Relaxed structures: P-3m1 MgCl2(0001) on P-4m2 AlGaAs2(100) [zincblende (110)]

10 cells of MgCl2(0001) on 5 of AlGaAs2(100), with [14-50] along [02-1]; the film is strained by +4.6% and −4.3% in the plane and +0.2% along its normal. The learned potential PET-MAD placed the film on the substrate, for up to three pairs of terminations. DFT then relaxed up to 6 Å on each side of the interface, with the rest of the substrate held and the rest of the film rigid, and the same atoms of each slab alone.

The interface (30 Al, 60 As, 80 Cl, 30 Ga and 40 Mg atoms), relaxed in r2SCAN+rVV10:
240
Lattice="-7.9918 5.6719 0 -3.9959 -11.3438 0 0 0 60.48" pbc="T T F"
As -5.997 -7.261 7.246
As -9.993 -1.589 7.246
As -5.997 -1.589 7.246
As -2.001 -1.589 7.246
As -5.997 4.082 7.246
Ga -7.995 -6.09 7.938
Ga -3.999 -6.09 7.938
Ga -7.995 -0.418 7.938
Ga -3.999 -0.418 7.938
Ga -7.995 5.254 7.938
Al -5.994 -8.497 9.377
Al -9.99 -2.825 9.377
Al -5.994 -2.825 9.377
Al -1.998 -2.825 9.377
Al -5.994 2.846 9.377
As -3.998 -9.912 9.495
As -7.994 -4.241 9.495
As -3.998 -4.24 9.495
As -7.994 1.431 9.495
As -3.998 1.431 9.495
As -5.991 -7.128 11.45
As -9.987 -1.456 11.45
As -5.991 -1.456 11.45
As -1.995 -1.456 11.45
As -5.991 4.216 11.45
Ga -7.988 -5.69 11.493
Ga -3.992 -5.69 11.493
Ga -7.988 -0.018 11.493
Ga -3.992 -0.018 11.493
Ga -7.988 5.654 11.493
As -3.996 -9.923 13.471
Al -5.994 -8.508 13.471
As -7.992 -4.251 13.471
As -3.996 -4.251 13.471
Al -9.99 -2.836 13.471
Al -5.994 -2.836 13.471
Al -1.998 -2.836 13.471
As -7.992 1.421 13.471
As -3.996 1.421 13.471
Al -5.994 2.836 13.471
As -5.994 -7.093 15.469
Ga -7.992 -5.672 15.469
Ga -3.996 -5.672 15.469
As -9.99 -1.421 15.469
As -5.994 -1.421 15.469
As -1.998 -1.421 15.469
Ga -7.992 0 15.469
Ga -3.996 0 15.469
Ga 0 0 15.469
As -5.994 4.251 15.469
As -3.996 -9.923 17.467
Al -5.994 -8.508 17.467
As -7.992 -4.251 17.467
As -3.996 -4.251 17.467
Al -9.99 -2.836 17.467
Al -5.994 -2.836 17.467
Al -1.998 -2.836 17.467
As -7.992 1.421 17.467
As -3.996 1.421 17.467
Al -5.994 2.836 17.467
As -5.994 -7.093 19.465
Ga -7.992 -5.672 19.465
Ga -3.996 -5.672 19.465
As -9.99 -1.421 19.465
As -5.994 -1.421 19.465
As -1.998 -1.421 19.465
Ga -7.992 0 19.465
Ga -3.996 0 19.465
Ga 0 0 19.465
As -5.994 4.251 19.465
As -3.996 -9.923 21.463
Al -5.994 -8.508 21.463
As -7.992 -4.251 21.463
As -3.996 -4.251 21.463
Al -9.99 -2.836 21.463
Al -5.994 -2.836 21.463
Al -1.998 -2.836 21.463
As -7.992 1.421 21.463
As -3.996 1.421 21.463
Al -5.994 2.836 21.463
As -5.994 -7.093 23.461
Ga -7.992 -5.672 23.461
Ga -3.996 -5.672 23.461
As -9.99 -1.421 23.461
As -5.994 -1.421 23.461
As -1.998 -1.421 23.461
Ga -7.992 0 23.461
Ga -3.996 0 23.461
Ga 0 0 23.461
As -5.994 4.251 23.461
Al -5.992 -8.512 25.448
Al -9.99 -2.84 25.448
Al -5.997 -2.843 25.446
Al -2 -2.843 25.445
Al -5.995 2.83 25.447
As -3.995 -9.943 25.477
As -7.993 -4.273 25.479
As -3.998 -4.271 25.477
As -7.993 1.403 25.474
As -3.996 1.404 25.469
Ga -3.993 -11.323 27.535
As -9.989 -7.088 27.463
As -5.995 -7.08 27.46
Ga -7.995 -5.649 27.54
Ga -4 -5.644 27.541
As -9.991 -1.402 27.456
As -5.996 -1.406 27.452
As -1.995 -1.413 27.457
Ga -7.993 0.028 27.533
Ga -3.992 0.019 27.516
Al -5.99 -8.921 29.03
Al -9.988 -3.239 29.027
Al -6.002 -3.239 29.029
Al -2.006 -3.247 29.036
Al -5.995 2.414 29.034
As -3.987 -10.103 29.677
As -7.996 -4.431 29.687
As -4.01 -4.427 29.689
As -7.999 1.231 29.687
As -3.989 1.221 29.664
Cl -5.652 -7.636 32.991
Cl -9.253 -6.511 33.018
Cl -2.813 -5.358 33.035
Cl -6.418 -4.216 33.016
Cl -10.039 -3.087 32.99
Cl -3.635 -1.951 33.035
Cl -7.222 -0.821 33.035
Cl -0.878 0.293 33.069
Cl -4.468 1.445 33.102
Cl -8.04 2.59 33.068
Mg -4.179 -9.126 34.38
Mg -7.778 -7.984 34.42
Mg -4.955 -5.723 34.364
Mg -8.56 -4.589 34.353
Mg -2.172 -3.454 34.422
Mg -5.764 -2.32 34.407
Mg -9.355 -1.188 34.389
Mg -2.978 -0.053 34.444
Mg -6.576 1.081 34.446
Mg -7.373 4.493 34.432
Cl -3.503 -7.223 35.748
Cl -7.086 -6.071 35.747
Cl -6.289 -9.467 35.786
Cl -10.677 -4.929 35.756
Cl -4.297 -3.827 35.771
Cl -7.902 -2.694 35.755
Cl -1.51 -1.553 35.811
Cl -5.101 -0.429 35.807
Cl -8.693 0.708 35.792
Cl -5.904 3.005 35.808
Cl -5.561 -7.494 38.861
Cl -9.157 -6.359 38.861
Cl -2.764 -5.225 38.861
Cl -6.36 -4.09 38.861
Cl -9.956 -2.956 38.861
Cl -3.563 -1.822 38.861
Cl -7.159 -0.687 38.861
Cl -0.766 0.447 38.861
Cl -4.362 1.582 38.861
Cl -7.958 2.716 38.861
Mg -4.09 -8.993 40.227
Mg -7.687 -7.858 40.227
Mg -4.889 -5.59 40.227
Mg -8.486 -4.455 40.227
Mg -2.092 -3.321 40.227
Mg -5.689 -2.186 40.227
Mg -9.285 -1.052 40.227
Mg -2.892 0.082 40.227
Mg -6.488 1.217 40.227
Mg -7.287 4.62 40.227
Cl -6.218 -9.359 41.594
Cl -3.421 -7.09 41.594
Cl -7.017 -5.956 41.594
Cl -10.614 -4.821 41.594
Cl -4.22 -3.687 41.594
Cl -7.816 -2.553 41.594
Cl -1.423 -1.418 41.594
Cl -5.019 -0.284 41.594
Cl -8.616 0.85 41.594
Cl -5.819 3.119 41.594
Cl -5.561 -7.494 44.716
Cl -9.157 -6.359 44.716
Cl -2.764 -5.225 44.716
Cl -6.36 -4.09 44.716
Cl -9.956 -2.956 44.716
Cl -3.563 -1.822 44.716
Cl -7.159 -0.687 44.716
Cl -0.766 0.447 44.716
Cl -4.362 1.582 44.716
Cl -7.958 2.716 44.716
Mg -4.09 -8.993 46.082
Mg -7.687 -7.858 46.082
Mg -4.889 -5.59 46.082
Mg -8.486 -4.455 46.082
Mg -2.092 -3.321 46.082
Mg -5.689 -2.186 46.082
Mg -9.285 -1.052 46.082
Mg -2.892 0.082 46.082
Mg -6.488 1.217 46.082
Mg -7.287 4.62 46.082
Cl -6.218 -9.359 47.449
Cl -3.421 -7.09 47.449
Cl -7.017 -5.956 47.449
Cl -10.614 -4.821 47.449
Cl -4.22 -3.687 47.449
Cl -7.816 -2.553 47.449
Cl -1.423 -1.418 47.449
Cl -5.019 -0.284 47.449
Cl -8.616 0.85 47.449
Cl -5.819 3.119 47.449
Cl -4.69 -10.78 50.52
Cl -5.489 -7.377 50.52
Cl -9.086 -6.243 50.52
Cl -2.692 -5.109 50.52
Cl -6.288 -3.974 50.52
Cl -9.885 -2.84 50.52
Cl -3.491 -1.705 50.52
Cl -7.088 -0.571 50.52
Cl -4.29 1.698 50.52
Cl -7.887 2.832 50.52
Mg -4.017 -8.87 51.883
Mg -7.613 -7.735 51.883
Mg -4.816 -5.467 51.883
Mg -8.413 -4.332 51.883
Mg -2.019 -3.198 51.883
Mg -5.615 -2.064 51.883
Mg -9.212 -0.929 51.883
Mg -2.818 0.205 51.883
Mg -6.415 1.34 51.883
Mg -7.214 4.743 51.883
Cl -6.141 -9.233 53.258
Cl -3.344 -6.964 53.258
Cl -6.94 -5.83 53.258
Cl -10.537 -4.695 53.258
Cl -4.143 -3.561 53.258
Cl -7.739 -2.427 53.258
Cl -1.346 -1.292 53.258
Cl -4.942 -0.158 53.258
Cl -8.539 0.977 53.258
Cl -5.741 3.245 53.258

The strained slab of P-3m1 MgCl2(0001) alone (80 Cl and 40 Mg atoms), relaxed in r2SCAN+rVV10:
120
Lattice="-7.9918 5.6719 0 -3.9959 -11.3438 0 0 0 33.6" pbc="T T F"
Cl -5.643 -7.643 6.691
Cl -9.239 -6.508 6.693
Cl -2.846 -5.374 6.692
Cl -6.442 -4.241 6.69
Cl -10.038 -3.107 6.692
Cl -3.645 -1.972 6.691
Cl -7.241 -0.837 6.69
Cl -0.849 0.296 6.69
Cl -4.444 1.431 6.691
Cl -8.041 2.567 6.692
Mg -4.176 -9.137 8.066
Mg -7.772 -8.003 8.067
Mg -4.974 -5.734 8.066
Mg -8.57 -4.599 8.067
Mg -2.177 -3.464 8.066
Mg -5.774 -2.331 8.066
Mg -9.369 -1.197 8.066
Mg -2.977 -0.063 8.067
Mg -6.573 1.072 8.066
Mg -7.373 4.476 8.067
Cl -6.297 -9.499 9.432
Cl -3.5 -7.229 9.432
Cl -7.096 -6.096 9.432
Cl -10.692 -4.96 9.432
Cl -4.299 -3.826 9.431
Cl -7.895 -2.691 9.434
Cl -1.502 -1.557 9.433
Cl -5.099 -0.423 9.432
Cl -8.695 0.713 9.431
Cl -5.898 2.981 9.432
Cl -5.557 -7.508 12.513
Cl -9.153 -6.374 12.513
Cl -2.76 -5.239 12.513
Cl -6.356 -4.105 12.513
Cl -9.953 -2.971 12.513
Cl -3.559 -1.836 12.513
Cl -7.155 -0.702 12.513
Cl -0.762 0.432 12.513
Cl -4.358 1.567 12.513
Cl -7.955 2.701 12.513
Mg -4.087 -9.007 13.879
Mg -7.683 -7.873 13.879
Mg -4.886 -5.604 13.879
Mg -8.482 -4.47 13.879
Mg -2.089 -3.336 13.879
Mg -5.685 -2.201 13.879
Mg -9.281 -1.067 13.879
Mg -2.888 0.068 13.879
Mg -6.484 1.202 13.879
Mg -7.283 4.605 13.879
Cl -6.214 -9.374 15.246
Cl -3.417 -7.105 15.246
Cl -7.014 -5.97 15.246
Cl -10.61 -4.836 15.246
Cl -4.216 -3.702 15.246
Cl -7.813 -2.567 15.246
Cl -1.419 -1.433 15.246
Cl -5.016 -0.298 15.246
Cl -8.612 0.836 15.246
Cl -5.815 3.105 15.246
Cl -5.557 -7.508 18.368
Cl -9.153 -6.374 18.368
Cl -2.76 -5.239 18.368
Cl -6.356 -4.105 18.368
Cl -9.953 -2.971 18.368
Cl -3.559 -1.836 18.368
Cl -7.155 -0.702 18.368
Cl -0.762 0.432 18.368
Cl -4.358 1.567 18.368
Cl -7.955 2.701 18.368
Mg -4.087 -9.007 19.734
Mg -7.683 -7.873 19.734
Mg -4.886 -5.604 19.734
Mg -8.482 -4.47 19.734
Mg -2.089 -3.336 19.734
Mg -5.685 -2.201 19.734
Mg -9.281 -1.067 19.734
Mg -2.888 0.068 19.734
Mg -6.484 1.202 19.734
Mg -7.283 4.605 19.734
Cl -6.214 -9.374 21.101
Cl -3.417 -7.105 21.101
Cl -7.014 -5.97 21.101
Cl -10.61 -4.836 21.101
Cl -4.216 -3.702 21.101
Cl -7.813 -2.567 21.101
Cl -1.419 -1.433 21.101
Cl -5.016 -0.298 21.101
Cl -8.612 0.836 21.101
Cl -5.815 3.105 21.101
Cl -4.686 -10.795 24.172
Cl -5.486 -7.392 24.172
Cl -9.082 -6.258 24.172
Cl -2.688 -5.123 24.172
Cl -6.285 -3.989 24.172
Cl -9.881 -2.854 24.172
Cl -3.488 -1.72 24.172
Cl -7.084 -0.586 24.172
Cl -4.287 1.683 24.172
Cl -7.883 2.817 24.172
Mg -4.013 -8.884 25.535
Mg -7.61 -7.75 25.535
Mg -4.813 -5.481 25.535
Mg -8.409 -4.347 25.535
Mg -2.015 -3.212 25.535
Mg -5.612 -2.078 25.535
Mg -9.208 -0.944 25.535
Mg -2.815 0.191 25.535
Mg -6.411 1.325 25.535
Mg -7.21 4.728 25.535
Cl -6.137 -9.247 26.91
Cl -3.34 -6.979 26.91
Cl -6.936 -5.844 26.91
Cl -10.533 -4.71 26.91
Cl -4.139 -3.576 26.91
Cl -7.736 -2.441 26.91
Cl -1.342 -1.307 26.91
Cl -4.939 -0.172 26.91
Cl -8.535 0.962 26.91
Cl -5.738 3.231 26.91

The interface (30 Al, 60 As, 80 Cl, 30 Ga and 40 Mg atoms), relaxed in r2SCAN+rVV10:
240
Lattice="-7.9918 5.6719 0 -3.9959 -11.3438 0 0 0 60.48" pbc="T T F"
As -4.005 -10.103 7.227
As -8.001 -4.431 7.227
As -4.005 -4.431 7.227
As -8.001 1.241 7.227
As -4.005 1.241 7.227
Al -6.002 -8.917 7.884
Al -9.998 -3.245 7.884
Al -6.002 -3.245 7.884
Al -2.006 -3.245 7.884
Al -6.002 2.427 7.884
Ga -3.996 -11.322 9.374
Ga -7.992 -5.65 9.374
Ga -3.996 -5.65 9.374
Ga -7.992 0.022 9.374
Ga -3.996 0.022 9.374
As -9.991 -7.084 9.466
As -5.995 -7.084 9.466
As -9.991 -1.412 9.466
As -5.995 -1.412 9.466
As -1.999 -1.412 9.466
As -3.999 -9.939 11.441
As -7.995 -4.267 11.441
As -3.999 -4.267 11.441
As -7.995 1.404 11.441
As -3.999 1.405 11.441
Al -5.996 -8.516 11.466
Al -9.992 -2.844 11.466
Al -5.996 -2.844 11.466
Al -2 -2.844 11.466
Al -5.996 2.828 11.466
As -5.994 -7.093 13.451
Ga -7.992 -5.672 13.451
Ga -3.996 -5.672 13.451
As -9.99 -1.421 13.451
As -5.994 -1.421 13.451
As -1.998 -1.421 13.451
Ga -7.992 0 13.451
Ga -3.996 0 13.451
Ga 0 0 13.451
As -5.994 4.251 13.451
As -3.996 -9.923 15.449
Al -5.994 -8.508 15.449
As -7.992 -4.251 15.449
As -3.996 -4.251 15.449
Al -9.99 -2.836 15.449
Al -5.994 -2.836 15.449
Al -1.998 -2.836 15.449
As -7.992 1.421 15.449
As -3.996 1.421 15.449
Al -5.994 2.836 15.449
As -5.994 -7.093 17.447
Ga -7.992 -5.672 17.447
Ga -3.996 -5.672 17.447
As -9.99 -1.421 17.447
As -5.994 -1.421 17.447
As -1.998 -1.421 17.447
Ga -7.992 0 17.447
Ga -3.996 0 17.447
Ga 0 0 17.447
As -5.994 4.251 17.447
As -3.996 -9.923 19.445
Al -5.994 -8.508 19.445
As -7.992 -4.251 19.445
As -3.996 -4.251 19.445
Al -9.99 -2.836 19.445
Al -5.994 -2.836 19.445
Al -1.998 -2.836 19.445
As -7.992 1.421 19.445
As -3.996 1.421 19.445
Al -5.994 2.836 19.445
As -5.994 -7.093 21.443
Ga -7.992 -5.672 21.443
Ga -3.996 -5.672 21.443
As -9.99 -1.421 21.443
As -5.994 -1.421 21.443
As -1.998 -1.421 21.443
Ga -7.992 0 21.443
Ga -3.996 0 21.443
Ga 0 0 21.443
As -5.994 4.251 21.443
As -3.996 -9.923 23.441
Al -5.994 -8.508 23.441
As -7.992 -4.251 23.441
As -3.996 -4.251 23.441
Al -9.99 -2.836 23.441
Al -5.994 -2.836 23.441
Al -1.998 -2.836 23.441
As -7.992 1.421 23.441
As -3.996 1.421 23.441
Al -5.994 2.836 23.441
Ga -7.992 -5.689 25.416
Ga -3.994 -5.688 25.418
Ga -7.992 -0.015 25.419
Ga -3.994 -0.015 25.419
Ga -7.992 5.657 25.418
As -5.992 -7.118 25.464
As -9.988 -1.446 25.461
As -5.992 -1.444 25.458
As -1.996 -1.449 25.465
As -5.993 4.224 25.465
As -4 -9.903 27.415
As -7.995 -4.236 27.413
As -3.995 -4.243 27.42
As -7.993 1.425 27.425
As -3.999 1.434 27.421
Al -6 -8.487 27.53
Al -9.991 -2.819 27.523
Al -5.991 -2.825 27.512
Al -1.997 -2.824 27.529
Al -6 2.85 27.528
Ga -8.004 -6.076 28.972
Ga -3.999 -6.085 28.982
Ga -7.99 -0.423 28.982
Ga -3.99 -0.414 28.973
Ga -7.993 5.267 28.966
As -5.983 -1.6 29.644
As -6.008 -7.248 29.662
As -9.993 -1.597 29.662
As -1.99 -1.584 29.657
As -6.004 4.089 29.658
Cl -8.617 -7.031 33.038
Cl -5.845 -4.767 33.045
Cl -0.247 -0.225 33.006
Cl -3.856 0.901 33.001
Cl -7.457 2.027 33.018
Cl -5.019 -8.175 33.057
Cl -2.258 -5.898 33.071
Cl -9.431 -3.636 33.051
Cl -3.081 -2.515 33.059
Cl -6.678 -1.368 33.094
Mg -3.567 -9.674 34.411
Mg -7.16 -8.538 34.389
Mg -4.377 -6.264 34.433
Mg -7.967 -5.132 34.424
Mg -1.587 -3.992 34.425
Mg -5.185 -2.864 34.438
Mg -8.781 -1.73 34.449
Mg -2.385 -0.594 34.381
Mg -5.985 0.546 34.414
Mg -6.768 3.943 34.368
Cl -5.708 -10.042 35.766
Cl -2.903 -7.771 35.804
Cl -6.497 -6.637 35.788
Cl -10.103 -5.508 35.775
Cl -3.712 -4.357 35.81
Cl -7.303 -3.236 35.813
Cl -0.899 -2.075 35.76
Cl -4.5 -0.939 35.781
Cl -8.107 0.195 35.804
Cl -5.299 2.454 35.758
Cl -4.969 -8.039 38.871
Cl -8.565 -6.904 38.871
Cl -2.172 -5.77 38.871
Cl -5.768 -4.636 38.871
Cl -9.364 -3.501 38.871
Cl -2.971 -2.367 38.871
Cl -6.567 -1.233 38.871
Cl -0.174 -0.098 38.871
Cl -3.77 1.036 38.871
Cl -7.366 2.171 38.871
Mg -3.498 -9.538 40.237
Mg -7.095 -8.404 40.237
Mg -4.298 -6.135 40.237
Mg -7.894 -5.001 40.237
Mg -1.5 -3.866 40.237
Mg -5.097 -2.732 40.237
Mg -8.693 -1.597 40.237
Mg -2.3 -0.463 40.237
Mg -5.896 0.671 40.237
Mg -6.695 4.074 40.237
Cl -5.626 -9.904 41.604
Cl -2.829 -7.636 41.604
Cl -6.425 -6.501 41.604
Cl -10.022 -5.367 41.604
Cl -3.628 -4.232 41.604
Cl -7.225 -3.098 41.604
Cl -0.831 -1.964 41.604
Cl -4.428 -0.829 41.604
Cl -8.024 0.305 41.604
Cl -5.227 2.574 41.604
Cl -4.969 -8.039 44.725
Cl -8.565 -6.904 44.725
Cl -2.172 -5.77 44.725
Cl -5.768 -4.636 44.725
Cl -9.364 -3.501 44.725
Cl -2.971 -2.367 44.725
Cl -6.567 -1.233 44.725
Cl -0.174 -0.098 44.725
Cl -3.77 1.036 44.725
Cl -7.366 2.171 44.725
Mg -3.498 -9.538 46.092
Mg -7.095 -8.404 46.092
Mg -4.298 -6.135 46.092
Mg -7.894 -5.001 46.092
Mg -1.5 -3.866 46.092
Mg -5.097 -2.732 46.092
Mg -8.693 -1.597 46.092
Mg -2.3 -0.463 46.092
Mg -5.896 0.671 46.092
Mg -6.695 4.074 46.092
Cl -5.626 -9.904 47.459
Cl -2.829 -7.636 47.459
Cl -6.425 -6.501 47.459
Cl -10.022 -5.367 47.459
Cl -3.628 -4.232 47.459
Cl -7.225 -3.098 47.459
Cl -0.831 -1.964 47.459
Cl -4.428 -0.829 47.459
Cl -8.024 0.305 47.459
Cl -5.227 2.574 47.459
Cl -4.897 -7.923 50.53
Cl -8.494 -6.788 50.53
Cl -2.1 -5.654 50.53
Cl -5.697 -4.52 50.53
Cl -9.293 -3.385 50.53
Cl -2.899 -2.251 50.53
Cl -6.496 -1.116 50.53
Cl -0.102 0.018 50.53
Cl -3.699 1.152 50.53
Cl -7.295 2.287 50.53
Mg -3.425 -9.415 51.893
Mg -7.022 -8.281 51.893
Mg -4.224 -6.012 51.893
Mg -7.821 -4.878 51.893
Mg -1.427 -3.743 51.893
Mg -5.024 -2.609 51.893
Mg -8.62 -1.475 51.893
Mg -2.227 -0.34 51.893
Mg -5.823 0.794 51.893
Mg -6.622 4.197 51.893
Cl -5.549 -9.778 53.268
Cl -2.752 -7.509 53.268
Cl -6.348 -6.375 53.268
Cl -9.945 -5.241 53.268
Cl -3.551 -4.106 53.268
Cl -7.148 -2.972 53.268
Cl -0.754 -1.838 53.268
Cl -4.35 -0.703 53.268
Cl -7.947 0.431 53.268
Cl -5.15 2.7 53.268
